Relaxed structures from a DFT study of Al on Mo's site at the 1/2⟨111⟩ 71° mixed dislocation in Mo (Im-3m)

They can include metastable forms and reference structures, such as a clean host or a free molecule. Learned potentials proposed many of the starting structures, and made any amorphous part.

The defect in the dipole's cell (AlMo608), relaxed in PBEsol with the first 426 atoms held:
609
Lattice="37.2058 0 -0.4518 1.2365 31.0146 0.4354 0 0 8.1315" pbc="T T T"
Mo 36.503 13.11 -0.17
Mo 32.739 15.192 -0.154
Mo 25.064 1.937 -0.149
Mo 32.927 1.933 -0.083
Mo 28.993 4.07 -0.117
Mo 36.82 4.25 -0.085
Mo 21.181 4.267 -0.144
Mo 25.13 6.333 -0.12
Mo 32.86 6.316 -0.112
Mo 17.371 6.608 -0.111
Mo 28.992 8.49 -0.117
Mo 36.648 8.634 -0.127
Mo 21.357 8.67 -0.1
Mo 32.789 10.741 -0.128
Mo 25.204 10.775 -0.101
Mo 28.992 12.929 -0.115
Mo 21.506 13.174 -0.055
Mo 25.257 15.262 -0.067
Mo 13.905 9.036 0.001
Mo 17.725 11.089 -0.047
Mo 21.602 17.72 0.013
Mo 25.364 19.785 -0.009
Mo 10.41 11.468 0.111
Mo 25.914 24.302 0.098
Mo 22.092 26.64 0.133
Mo 6.924 9.01 0.228
Mo 2.95 15.581 0.2
Mo 26.207 28.594 0.22
Mo 22.271 30.952 0.219
Mo 3.434 6.584 0.337
Mo 3.089 11.046 0.273
Mo 30.236 26.26 0.323
Mo 30.23 30.675 0.32
Mo 3.693 2.279 0.429
Mo 7.634 4.643 0.438
Mo 34.261 28.602 0.422
Mo 38.205 30.953 0.424
Mo 34.562 24.32 0.545
Mo 11.747 2.535 0.604
Mo 19.779 2.158 0.719
Mo 15.888 4.507 0.737
Mo 11.963 6.821 0.708
Mo 35.222 15.301 0.719
Mo 35.098 19.82 0.652
Mo 31.366 21.813 0.748
Mo 27.685 1.873 0.775
Mo 35.569 2.031 0.842
Mo 31.592 4.093 0.797
Mo 23.794 4.17 0.767
Mo 27.705 6.286 0.785
Mo 35.445 6.386 0.794
Mo 19.969 6.503 0.786
Mo 31.546 8.502 0.784
Mo 23.896 8.584 0.795
Mo 16.336 8.886 0.841
Mo 27.727 10.72 0.792
Mo 35.31 10.815 0.764
Mo 20.198 10.967 0.831
Mo 31.505 12.939 0.774
Mo 23.987 13.062 0.827
Mo 27.742 15.172 0.808
Mo 31.481 17.376 0.753
Mo 27.792 19.628 0.838
Mo 20.321 15.509 0.894
Mo 24.059 17.587 0.887
Mo 24.305 22.133 0.948
Mo 9.275 9.206 1.041
Mo 12.848 11.391 0.952
Mo 1.182 26.657 0.961
Mo 5.542 11.198 1.137
Mo 1.664 17.777 1.082
Mo 28.678 24.198 1.081
Mo 24.753 26.512 1.052
Mo 20.862 28.861 1.069
Mo 24.936 30.825 1.146
Mo 6.079 6.699 1.244
Mo 1.978 8.735 1.219
Mo 1.771 13.242 1.159
Mo 28.894 28.484 1.185
Mo 2.253 4.361 1.279
Mo 32.871 30.719 1.268
Mo 2.436 0.066 1.365
Mo 6.379 2.417 1.367
Mo 33.007 26.376 1.351
Mo 36.948 28.74 1.36
Mo 10.405 4.759 1.465
Mo 37.551 19.973 1.516
Mo 37.207 24.435 1.452
Mo 18.37 0.067 1.57
Mo 22.428 2.039 1.639
Mo 14.434 2.425 1.569
Mo 37.691 15.438 1.589
Mo 33.953 17.482 1.607
Mo 33.717 22.009 1.561
Mo 30.302 1.872 1.702
Mo 26.396 4.1 1.68
Mo 34.199 4.157 1.712
Mo 18.549 4.379 1.656
Mo 30.28 6.28 1.691
Mo 22.553 6.41 1.687
Mo 14.726 6.717 1.691
Mo 26.442 8.519 1.693
Mo 34.1 8.553 1.686
Mo 18.83 8.77 1.719
Mo 30.258 10.707 1.687
Mo 22.694 10.862 1.719
Mo 26.483 12.975 1.71
Mo 34.012 13.005 1.66
Mo 30.241 15.144 1.683
Mo 30.231 19.551 1.678
Mo 15.277 11.234 1.798
Mo 19.039 13.299 1.776
Mo 22.786 15.382 1.77
Mo 26.517 17.452 1.752
Mo 22.916 19.93 1.836
Mo 26.736 21.983 1.788
Mo 11.562 9.219 1.891
Mo 23.269 24.411 1.9
Mo 7.973 11.368 1.982
Mo 4.231 13.387 2.03
Mo 27.464 26.366 2.005
Mo 23.527 28.731 1.992
Mo 0.83 6.478 2.149
Mo 4.482 8.855 2.097
Mo 0.609 10.919 2.105
Mo 27.591 30.718 2.084
Mo 1.02 2.149 2.216
Mo 4.919 4.491 2.198
Mo 8.834 6.815 2.218
Mo 31.571 28.487 2.169
Mo 35.532 30.827 2.206
Mo 9.07 2.532 2.331
Mo 31.807 24.203 2.282
Mo 35.722 26.528 2.302
Mo 36.159 22.164 2.403
Mo 17.114 2.289 2.507
Mo 13.177 4.653 2.495
Mo 36.503 13.11 2.54
Mo 36.41 17.632 2.47
Mo 32.668 19.651 2.517
Mo 25.064 1.937 2.562
Mo 32.927 1.933 2.628
Mo 28.993 4.07 2.593
Mo 36.82 4.25 2.625
Mo 21.181 4.267 2.567
Mo 25.13 6.333 2.59
Mo 32.86 6.316 2.599
Mo 17.371 6.608 2.6
Mo 28.992 8.49 2.594
Mo 36.648 8.634 2.584
Mo 21.357 8.67 2.61
Mo 32.789 10.741 2.583
Mo 25.204 10.775 2.61
Mo 28.992 12.929 2.596
Mo 32.739 15.192 2.556
Mo 25.257 15.262 2.644
Mo 28.991 17.365 2.607
Mo 29.079 21.8 2.609
Mo 13.905 9.036 2.712
Mo 17.725 11.089 2.663
Mo 21.506 13.174 2.656
Mo 21.602 17.72 2.723
Mo 25.364 19.785 2.702
Mo 2.414 28.87 2.735
Mo 10.41 11.467 2.822
Mo 25.915 24.302 2.808
Mo 22.092 26.64 2.843
Mo 6.924 9.01 2.939
Mo 2.95 15.581 2.911
Mo 26.207 28.594 2.931
Mo 22.271 30.952 2.93
Mo 3.434 6.584 3.047
Mo 3.089 11.046 2.983
Mo 30.236 26.26 3.034
Mo 30.23 30.675 3.031
Mo 3.693 2.279 3.139
Mo 7.634 4.643 3.148
Mo 34.261 28.602 3.132
Mo 38.205 30.953 3.135
Mo 11.747 2.535 3.315
Mo 34.562 24.32 3.256
Mo 19.779 2.158 3.43
Mo 15.888 4.507 3.448
Mo 11.963 6.821 3.419
Mo 35.222 15.301 3.429
Mo 35.098 19.82 3.363
Mo 27.685 1.873 3.485
Mo 31.592 4.093 3.508
Mo 23.794 4.17 3.477
Mo 27.705 6.286 3.495
Mo 35.445 6.386 3.505
Mo 19.969 6.503 3.497
Mo 31.546 8.502 3.495
Mo 23.896 8.584 3.505
Mo 27.727 10.72 3.502
Mo 35.31 10.815 3.475
Mo 20.198 10.967 3.542
Mo 31.505 12.939 3.485
Mo 23.987 13.062 3.537
Mo 27.742 15.172 3.518
Mo 31.481 17.376 3.464
Mo 27.792 19.628 3.548
Mo 31.366 21.813 3.458
Mo 35.569 2.031 3.553
Mo 16.336 8.886 3.552
Mo 20.321 15.509 3.605
Mo 24.059 17.587 3.598
Mo 12.848 11.391 3.662
Mo 24.305 22.133 3.658
Mo 1.182 26.657 3.671
Mo 9.274 9.205 3.752
Mo 5.542 11.198 3.848
Mo 1.664 17.777 3.792
Mo 28.677 24.197 3.791
Mo 24.753 26.512 3.762
Mo 20.862 28.861 3.78
Mo 1.978 8.735 3.929
Mo 1.771 13.242 3.869
Mo 28.894 28.484 3.895
Mo 24.936 30.825 3.857
Mo 2.253 4.361 3.99
Mo 6.079 6.699 3.954
Mo 32.871 30.719 3.978
Mo 2.436 0.066 4.075
Mo 6.379 2.417 4.078
Mo 33.007 26.376 4.062
Mo 36.948 28.74 4.071
Mo 10.405 4.759 4.176
Mo 37.551 19.973 4.227
Mo 37.207 24.435 4.163
Mo 18.37 0.067 4.28
Mo 22.428 2.039 4.349
Mo 14.434 2.425 4.279
Mo 37.691 15.438 4.299
Mo 33.953 17.482 4.318
Mo 33.717 22.009 4.271
Mo 30.302 1.872 4.413
Mo 26.396 4.1 4.39
Mo 34.199 4.157 4.423
Mo 18.549 4.379 4.367
Mo 30.28 6.28 4.402
Mo 22.553 6.41 4.398
Mo 14.726 6.717 4.402
Mo 26.442 8.519 4.404
Mo 34.1 8.553 4.396
Mo 18.83 8.77 4.429
Mo 30.258 10.707 4.397
Mo 22.694 10.862 4.429
Mo 26.483 12.975 4.42
Mo 34.012 13.005 4.37
Mo 30.241 15.144 4.393
Mo 30.231 19.551 4.388
Mo 15.277 11.234 4.509
Mo 19.039 13.299 4.487
Mo 22.786 15.382 4.48
Mo 26.517 17.452 4.462
Mo 22.916 19.93 4.547
Mo 26.736 21.983 4.498
Mo 11.562 9.219 4.602
Mo 23.269 24.411 4.61
Mo 7.973 11.368 4.693
Mo 4.231 13.387 4.741
Mo 27.464 26.366 4.715
Mo 23.527 28.731 4.703
Mo 4.482 8.855 4.808
Mo 0.609 10.919 4.816
Mo 27.591 30.718 4.794
Mo 1.02 2.149 4.926
Mo 4.919 4.491 4.909
Mo 0.83 6.478 4.86
Mo 8.834 6.815 4.928
Mo 31.571 28.487 4.879
Mo 35.532 30.827 4.917
Mo 9.07 2.532 5.041
Mo 31.806 24.204 4.992
Mo 35.722 26.528 5.012
Mo 36.159 22.164 5.113
Mo 17.114 2.289 5.218
Mo 13.177 4.653 5.205
Mo 36.41 17.632 5.18
Mo 32.668 19.651 5.228
Mo 25.064 1.937 5.272
Mo 32.927 1.933 5.338
Mo 28.993 4.07 5.304
Mo 36.82 4.25 5.336
Mo 21.181 4.267 5.277
Mo 25.13 6.333 5.301
Mo 32.86 6.316 5.309
Mo 17.371 6.608 5.31
Mo 28.992 8.49 5.304
Mo 36.648 8.634 5.294
Mo 21.357 8.67 5.321
Mo 32.788 10.741 5.293
Mo 25.204 10.775 5.32
Mo 28.992 12.929 5.307
Mo 36.503 13.11 5.251
Mo 32.739 15.192 5.267
Mo 28.991 17.365 5.318
Mo 29.079 21.8 5.319
Mo 13.905 9.036 5.422
Mo 17.725 11.089 5.374
Mo 21.506 13.174 5.366
Mo 25.257 15.262 5.354
Mo 21.602 17.721 5.434
Mo 25.364 19.785 5.412
Mo 2.414 28.87 5.445
Mo 10.41 11.467 5.532
Mo 25.914 24.302 5.519
Mo 6.924 9.01 5.649
Mo 2.95 15.581 5.621
Mo 22.092 26.64 5.554
Mo 26.207 28.594 5.641
Mo 22.271 30.952 5.64
Mo 3.089 11.046 5.694
Mo 30.235 26.26 5.744
Mo 30.23 30.675 5.741
Mo 3.693 2.279 5.85
Mo 3.434 6.584 5.758
Mo 34.261 28.602 5.843
Mo 38.205 30.953 5.845
Mo 7.634 4.642 5.859
Mo 11.747 2.535 6.025
Mo 34.561 24.32 5.966
Mo 19.779 2.158 6.14
Mo 11.963 6.821 6.129
Mo 35.222 15.301 6.14
Mo 35.098 19.82 6.073
Mo 27.685 1.873 6.196
Mo 31.592 4.093 6.218
Mo 23.794 4.17 6.188
Mo 15.888 4.507 6.158
Mo 27.705 6.286 6.206
Mo 35.445 6.386 6.215
Mo 19.969 6.503 6.207
Mo 31.546 8.502 6.205
Mo 23.896 8.584 6.216
Mo 27.727 10.72 6.213
Mo 35.31 10.815 6.185
Mo 31.505 12.939 6.195
Mo 23.987 13.062 6.248
Mo 27.742 15.172 6.229
Mo 31.481 17.376 6.174
Mo 31.366 21.813 6.169
Mo 35.569 2.031 6.263
Mo 16.336 8.886 6.262
Mo 20.198 10.967 6.252
Mo 20.321 15.509 6.315
Mo 24.059 17.587 6.308
Mo 27.792 19.628 6.259
Mo 12.848 11.39 6.373
Mo 24.305 22.133 6.369
Mo 1.182 26.657 6.382
Mo 9.274 9.206 6.463
Mo 1.664 17.777 6.503
Mo 28.677 24.197 6.502
Mo 24.753 26.512 6.473
Mo 20.862 28.861 6.49
Mo 1.978 8.735 6.64
Mo 5.542 11.198 6.558
Mo 1.771 13.242 6.58
Mo 28.894 28.484 6.606
Mo 24.936 30.826 6.567
Mo 2.253 4.361 6.7
Mo 6.079 6.699 6.665
Mo 32.871 30.719 6.689
Mo 2.436 0.066 6.786
Mo 6.379 2.417 6.789
Mo 33.007 26.376 6.772
Mo 36.948 28.74 6.781
Mo 10.405 4.758 6.887
Mo 37.551 19.973 6.937
Mo 37.207 24.435 6.873
Mo 18.37 0.067 6.991
Mo 14.434 2.425 6.99
Mo 37.691 15.438 7.009
Mo 33.953 17.482 7.028
Mo 33.717 22.009 6.981
Mo 30.302 1.872 7.124
Mo 22.428 2.039 7.06
Mo 26.396 4.1 7.101
Mo 34.199 4.157 7.134
Mo 18.549 4.379 7.078
Mo 30.28 6.28 7.113
Mo 22.553 6.41 7.109
Mo 14.726 6.717 7.113
Mo 26.442 8.519 7.115
Mo 34.1 8.553 7.107
Mo 18.83 8.77 7.14
Mo 30.258 10.707 7.108
Mo 22.694 10.862 7.14
Mo 26.483 12.975 7.131
Mo 34.012 13.005 7.081
Mo 30.241 15.144 7.104
Mo 30.231 19.551 7.098
Mo 15.277 11.234 7.22
Mo 19.039 13.299 7.198
Mo 22.786 15.382 7.191
Mo 26.517 17.452 7.172
Mo 26.736 21.983 7.208
Mo 11.562 9.219 7.313
Mo 22.916 19.93 7.257
Mo 23.269 24.411 7.32
Mo 7.973 11.368 7.404
Mo 27.464 26.366 7.425
Mo 23.527 28.731 7.413
Mo 4.482 8.855 7.519
Mo 0.609 10.919 7.527
Mo 4.231 13.387 7.452
Mo 27.591 30.718 7.504
Mo 1.02 2.149 7.637
Mo 4.919 4.491 7.62
Mo 0.83 6.478 7.571
Mo 8.834 6.815 7.639
Mo 31.571 28.487 7.589
Mo 35.532 30.827 7.627
Mo 31.807 24.204 7.702
Mo 35.722 26.528 7.722
Mo 9.07 2.532 7.752
Mo 36.159 22.164 7.823
Mo 17.114 2.289 7.929
Mo 13.177 4.653 7.916
Mo 36.41 17.632 7.89
Mo 32.668 19.651 7.938
Mo 28.991 17.365 8.028
Mo 29.078 21.8 8.029
Mo 2.414 28.87 8.156
Mo 14.124 13.567 0.038
Mo 17.855 15.637 0.019
Mo 10.4 15.876 0.106
Mo 21.809 22.249 0.071
Mo 6.689 13.538 0.183
Mo 7.77 0.299 0.522
Mo 15.707 0.195 0.643
Mo 16.582 13.431 0.902
Mo 5.073 28.987 0.947
Mo 9.16 13.643 1.036
Mo 12.899 15.849 0.98
Mo 16.652 17.958 0.962
Mo 9.137 18.079 1.011
Mo 20.442 20.052 0.958
Mo 5.334 20.206 1.023
Mo 12.926 20.275 0.985
Mo 1.455 22.284 1.022
Mo 16.745 22.434 0.99
Mo 9.068 22.514 0.991
Mo 20.671 24.515 1.003
Mo 5.199 24.631 0.994
Mo 12.95 24.754 0.99
Mo 16.843 26.848 1.021
Mo 9.05 26.925 0.988
Mo 12.956 29.141 1.013
Mo 5.419 15.718 1.071
Mo 10.411 0.343 1.469
Mo 19.135 17.845 1.843
Mo 11.65 13.654 1.893
Mo 7.904 15.829 1.944
Mo 15.383 15.76 1.854
Mo 11.65 18.086 1.904
Mo 15.44 20.241 1.89
Mo 7.85 20.275 1.916
Mo 19.28 22.349 1.89
Mo 3.998 22.385 1.914
Al 11.649 22.529 1.905
Mo 7.779 24.704 1.9
Mo 15.514 24.687 1.908
Mo 3.822 26.768 1.873
Mo 19.459 26.751 1.932
Mo 11.648 26.951 1.905
Mo 7.717 29.083 1.873
Mo 15.575 29.079 1.935
Mo 4.139 17.909 1.959
Mo 5.108 0.194 2.293
Mo 13.05 0.3 2.415
Mo 14.124 13.568 2.748
Mo 17.855 15.637 2.729
Mo 10.4 15.877 2.817
Mo 6.632 18.016 2.839
Mo 14.159 18.042 2.793
Mo 2.827 20.101 2.845
Mo 17.945 20.159 2.781
Mo 10.372 20.288 2.826
Mo 21.813 22.249 2.781
Mo 6.541 22.465 2.816
Mo 14.227 22.496 2.819
Mo 2.606 24.541 2.801
Mo 18.085 24.608 2.812
Mo 10.346 24.76 2.82
Mo 6.446 26.861 2.787
Mo 14.244 26.918 2.822
Mo 10.339 29.143 2.797
Mo 6.687 13.534 2.893
Mo 18.212 28.979 2.859
Mo 7.77 0.3 3.232
Mo 15.704 0.192 3.353
Mo 16.581 13.433 3.611
Mo 9.16 13.642 3.746
Mo 12.899 15.847 3.692
Mo 16.653 17.957 3.673
Mo 9.137 18.081 3.725
Mo 20.444 20.052 3.668
Mo 5.333 20.205 3.735
Mo 12.898 20.327 3.689
Mo 1.459 22.283 3.732
Mo 16.744 22.436 3.704
Mo 9.131 22.516 3.694
Mo 20.672 24.515 3.713
Mo 5.199 24.632 3.705
Mo 12.917 24.7 3.693
Mo 16.845 26.848 3.732
Mo 9.052 26.924 3.702
Mo 5.072 28.987 3.657
Mo 12.956 29.143 3.724
Mo 5.419 15.718 3.781
Mo 10.41 0.342 4.18
Mo 11.649 13.655 4.604
Mo 15.384 15.757 4.566
Mo 19.134 17.846 4.555
Mo 11.652 18.089 4.616
Mo 15.436 20.241 4.602
Mo 7.851 20.278 4.63
Mo 19.287 22.349 4.602
Mo 3.995 22.385 4.626
Mo 11.649 22.528 4.646
Mo 7.779 24.7 4.613
Mo 15.511 24.687 4.622
Mo 3.823 26.768 4.585
Mo 19.459 26.751 4.643
Mo 11.65 26.949 4.618
Mo 7.713 29.088 4.585
Mo 15.576 29.08 4.647
Mo 7.901 15.824 4.656
Mo 4.14 17.909 4.67
Mo 5.11 0.191 5.003
Mo 13.05 0.303 5.124
Mo 17.857 15.636 5.438
Mo 14.124 13.565 5.457
Mo 10.398 15.878 5.525
Mo 6.633 18.016 5.548
Mo 14.153 18.054 5.497
Mo 17.946 20.161 5.489
Mo 10.381 20.306 5.527
Mo 21.809 22.249 5.491
Mo 6.554 22.465 5.519
Mo 14.205 22.498 5.52
Mo 2.603 24.542 5.51
Mo 18.085 24.607 5.52
Mo 10.358 24.743 5.522
Mo 6.446 26.862 5.495
Mo 14.238 26.908 5.525
Mo 10.339 29.142 5.505
Mo 6.689 13.537 5.603
Mo 2.825 20.099 5.555
Mo 18.215 28.98 5.568
Mo 7.77 0.302 5.944
Mo 15.704 0.192 6.064
Mo 16.581 13.433 6.323
Mo 12.9 15.85 6.404
Mo 16.651 17.958 6.385
Mo 9.142 18.09 6.439
Mo 20.444 20.05 6.381
Mo 5.333 20.208 6.447
Mo 12.916 20.293 6.415
Mo 1.459 22.284 6.443
Mo 16.733 22.435 6.419
Mo 9.09 22.515 6.421
Mo 20.674 24.517 6.426
Mo 5.2 24.63 6.417
Mo 12.939 24.736 6.42
Mo 16.843 26.849 6.445
Mo 9.057 26.915 6.417
Mo 5.07 28.987 6.369
Mo 12.956 29.141 6.436
Mo 9.16 13.64 6.459
Mo 5.417 15.717 6.493
Mo 10.411 0.342 6.889
Mo 11.65 13.655 7.313
Mo 15.385 15.755 7.274
Mo 19.134 17.845 7.264
Mo 11.647 18.089 7.322
Mo 15.439 20.244 7.308
Mo 7.854 20.275 7.335
Mo 19.283 22.349 7.31
Mo 3.991 22.385 7.334
Mo 11.649 22.529 7.296
Mo 7.781 24.704 7.318
Mo 15.513 24.683 7.327
Mo 3.823 26.768 7.294
Mo 11.646 26.949 7.324
Mo 7.716 29.085 7.293
Mo 7.903 15.827 7.364
Mo 4.14 17.91 7.379
Mo 19.458 26.751 7.352
Mo 15.579 29.084 7.355
Mo 5.11 0.191 7.715
Mo 13.05 0.301 7.836
Mo 14.158 18.046 8.211
Mo 17.947 20.158 8.201
Mo 6.543 22.466 8.235
Mo 14.163 22.499 8.247
Mo 2.605 24.54 8.223
Mo 18.086 24.608 8.232
Mo 10.379 24.707 8.248
Mo 6.444 26.861 8.207
Mo 14.243 26.917 8.239
Mo 10.339 29.145 8.217
Mo 6.631 18.015 8.26
Mo 2.826 20.1 8.267
Mo 10.4 20.341 8.253
Mo 18.213 28.98 8.281

The defect in the perfect supercell (AlMo215), relaxed in PBEsol with the first 36 atoms held:
216
Lattice="20.444 0 -0.9035 11.4997 19.9182 0 0 0 8.1315" pbc="T T T"
Mo 7.667 8.853 0
Mo 11.5 11.066 0
Mo 23 13.279 0
Mo 19.166 15.492 0
Mo 10.222 8.853 0.904
Mo 6.389 11.066 0.904
Mo 17.889 13.279 0.904
Mo 21.722 15.492 0.904
Mo 8.944 6.639 1.807
Mo 8.944 11.066 1.807
Mo 20.444 13.279 1.807
Mo 20.444 17.705 1.807
Mo 7.667 8.853 2.711
Mo 11.5 11.066 2.711
Mo 23 13.279 2.711
Mo 19.166 15.492 2.711
Mo 10.222 8.853 3.614
Mo 6.389 11.066 3.614
Mo 17.889 13.279 3.614
Mo 21.722 15.492 3.614
Mo 8.944 6.639 4.518
Mo 8.944 11.066 4.518
Mo 20.444 13.279 4.518
Mo 20.444 17.705 4.518
Mo 7.667 8.853 5.421
Mo 11.5 11.066 5.421
Mo 23 13.279 5.421
Mo 19.166 15.492 5.421
Mo 10.222 8.853 6.325
Mo 6.389 11.066 6.325
Mo 17.889 13.279 6.325
Mo 21.722 15.492 6.325
Mo 8.944 6.639 7.228
Mo 8.944 11.066 7.228
Mo 20.444 13.279 7.228
Mo 20.444 17.705 7.228
Mo 24.275 6.639 -0.904
Mo 7.665 0 0.001
Mo 15.33 -0.001 0.002
Mo 3.834 2.214 -0.005
Mo 11.505 2.213 -0.001
Al 19.166 2.213 0
Mo 7.666 4.426 0.001
Mo 15.33 4.429 0.001
Mo 11.5 6.639 0
Mo 19.167 6.641 0.001
Mo 15.335 8.85 0.002
Mo 22.998 8.851 -0.002
Mo 19.167 11.064 0
Mo 7.666 13.28 0.001
Mo 15.335 13.276 0
Mo 11.499 15.496 0.001
Mo 26.834 15.494 0.002
Mo 15.33 17.706 0
Mo 23 17.707 0
Mo 2.558 -0.002 0.903
Mo 10.222 0.001 0.903
Mo 6.383 2.214 0.905
Mo 14.054 2.213 0.909
Mo 2.558 4.428 0.902
Mo 10.223 4.426 0.903
Mo 17.874 4.45 0.918
Mo 6.388 6.638 0.904
Mo 14.058 6.638 0.905
Mo 21.721 6.64 0.905
Mo 17.889 8.849 0.903
Mo 14.054 11.069 0.904
Mo 21.723 11.065 0.903
Mo 10.222 13.281 0.903
Mo 25.554 13.278 0.904
Mo 14.053 15.495 0.903
Mo 29.388 15.496 0.905
Mo 10.222 17.705 0.904
Mo 17.889 17.706 0.904
Mo 25.558 17.706 0.904
Mo 29.375 19.897 0.918
Mo 5.108 0.002 1.807
Mo 12.779 0.001 1.809
Mo 20.425 0.031 1.788
Mo 1.303 2.214 1.82
Mo 8.949 2.213 1.807
Mo 16.644 2.213 1.789
Mo 5.107 4.425 1.807
Mo 12.779 4.426 1.808
Mo 20.427 4.396 1.788
Mo 16.612 6.638 1.808
Mo 5.111 8.853 1.807
Mo 12.777 8.854 1.808
Mo 20.445 8.851 1.807
Mo 16.611 11.064 1.808
Mo 24.278 11.067 1.807
Mo 12.778 13.279 1.808
Mo 16.61 15.492 1.806
Mo 24.277 15.493 1.807
Mo 12.777 17.705 1.809
Mo 28.11 17.707 1.808
Mo 7.668 0.001 2.711
Mo 15.331 0.001 2.714
Mo 3.83 2.214 2.711
Mo 11.5 2.213 2.71
Mo 19.163 2.212 2.74
Mo 7.668 4.425 2.711
Mo 15.332 4.425 2.714
Mo 22.998 4.43 2.712
Mo 3.832 6.639 2.71
Mo 11.501 6.639 2.712
Mo 19.169 6.64 2.712
Mo 15.331 8.854 2.713
Mo 22.999 8.851 2.71
Mo 19.167 11.063 2.711
Mo 7.666 13.28 2.711
Mo 15.332 13.281 2.71
Mo 11.499 15.496 2.712
Mo 26.832 15.49 2.713
Mo 15.332 17.706 2.71
Mo 23.001 17.706 2.712
Mo 2.554 -0.001 3.615
Mo 10.221 -0.001 3.613
Mo 6.392 2.213 3.616
Mo 14.068 2.213 3.612
Mo 10.221 4.428 3.613
Mo 17.886 4.431 3.619
Mo 6.388 6.638 3.615
Mo 14.06 6.639 3.613
Mo 21.717 6.63 3.609
Mo 17.888 8.849 3.612
Mo 14.057 11.066 3.615
Mo 21.723 11.068 3.612
Mo 10.22 13.282 3.615
Mo 25.556 13.281 3.615
Mo 14.055 15.492 3.614
Mo 29.386 15.497 3.612
Mo 10.223 17.705 3.617
Mo 17.887 17.706 3.615
Mo 25.559 17.707 3.613
Mo 29.385 19.915 3.621
Mo 5.108 0.004 4.515
Mo 12.78 0.003 4.52
Mo 1.284 2.213 4.521
Mo 8.944 2.213 4.518
Mo 16.605 2.214 4.515
Mo 5.109 4.423 4.515
Mo 12.781 4.423 4.52
Mo 20.447 4.43 4.511
Mo 16.618 6.628 4.522
Mo 24.274 6.638 4.519
Mo 20.446 8.848 4.52
Mo 5.113 8.854 4.515
Mo 12.775 8.854 4.52
Mo 16.612 11.068 4.519
Mo 24.277 11.064 4.518
Mo 12.777 13.277 4.517
Mo 16.613 15.491 4.515
Mo 24.276 15.492 4.52
Mo 12.77 17.717 4.514
Mo 28.115 17.715 4.523
Mo 7.668 -0.001 5.422
Mo 3.82 2.214 5.424
Mo 11.497 2.213 5.42
Mo 19.169 2.215 5.392
Mo 7.668 4.428 5.423
Mo 15.334 4.428 5.42
Mo 11.501 6.639 5.421
Mo 19.166 6.64 5.419
Mo 15.334 8.853 5.422
Mo 23.001 8.855 5.419
Mo 19.168 11.063 5.42
Mo 7.666 13.277 5.423
Mo 15.332 13.279 5.42
Mo 11.5 15.496 5.423
Mo 26.834 15.494 5.422
Mo 15.329 17.706 5.423
Mo 23.001 17.706 5.421
Mo 30.664 17.705 5.42
Mo 11.502 19.914 5.416
Mo 26.834 19.916 5.42
Mo 2.557 0.002 6.322
Mo 10.22 0.002 6.325
Mo 17.905 0.031 6.344
Mo 6.389 2.213 6.325
Mo 14.059 2.213 6.325
Mo 21.688 2.214 6.343
Mo 2.557 4.426 6.322
Mo 10.221 4.425 6.325
Mo 17.907 4.396 6.345
Mo 6.387 6.639 6.324
Mo 14.056 6.639 6.325
Mo 21.722 6.638 6.324
Mo 17.889 8.849 6.324
Mo 14.056 11.064 6.325
Mo 21.723 11.065 6.324
Mo 10.221 13.282 6.325
Mo 25.555 13.278 6.325
Mo 14.057 15.491 6.322
Mo 17.887 17.705 6.324
Mo 25.557 17.706 6.326
Mo 5.11 0.001 7.227
Mo 12.781 0.001 7.229
Mo 8.94 2.213 7.229
Mo 16.586 2.212 7.216
Mo 5.109 4.426 7.227
Mo 12.781 4.425 7.228
Mo 20.458 4.448 7.214
Mo 16.611 6.64 7.226
Mo 20.445 8.849 7.227
Mo 5.112 8.852 7.228
Mo 12.779 8.853 7.229
Mo 16.611 11.066 7.228
Mo 24.279 11.067 7.228
Mo 12.777 13.281 7.228
Mo 8.944 15.494 7.229
Mo 16.611 15.491 7.228
Mo 24.278 15.492 7.229
Mo 12.776 17.706 7.227
Mo 28.111 17.706 7.227
Mo 11.514 19.895 8.118
